KTlOSe (Pmm2)

This crystal was derived from KInOSe (Pmm2; itself a randomly generated crystal) by replacing In by Tl.

Structure relaxed by PBEsol in the program Quantum ESPRESSO. Also run on that structure: LAK (VASP). Relaxed separately: the machine-learned potential SevenNet-0.

Computing times, on virtual CPUs of a shared server
Method | k-points | One run
PBEsol (Quantum ESPRESSO) | 10×9×5 | 79 s on 6 CPUs
LAK (VASP) | 10×9×5 | not given
SevenNet-0 | n/a | under 1 s on 1 CPU
One run is the wall time to compute the 4-atom cell from scratch, at fixed geometry with those k-points, plus any analysis of its bands, orbitals and charges, which differs between methods.

The density of states is a broadened average over interpolated bands, and can be 20% or more from the value at the Fermi level itself.

Formation energy (eV/atom): PBEsol gives −0.710, SevenNet-0 gives −0.767
Volume per atom (Å³): PBEsol gives 27.03, SevenNet-0 gives 28.33
Density of states within 0.4 eV of E_F (states/eV per atom): PBEsol gives 0.25, LAK gives 0.17

It has no band gap in PBEsol, and the states at the Fermi level are mainly Se p.

At 0 K, SevenNet-0 finds almost no stiffness against one strain.

The crystal is orthorhombic (Pmm2). Its primitive cell in extended XYZ format, in Å:
4
Lattice="3.6554 0 0 0 4.303 0 0 0 6.8727" pbc="T T T"
O 1.828 0 5.409
K 1.828 2.151 3.992
Se 0 2.151 1.326
Tl 0 0 6.661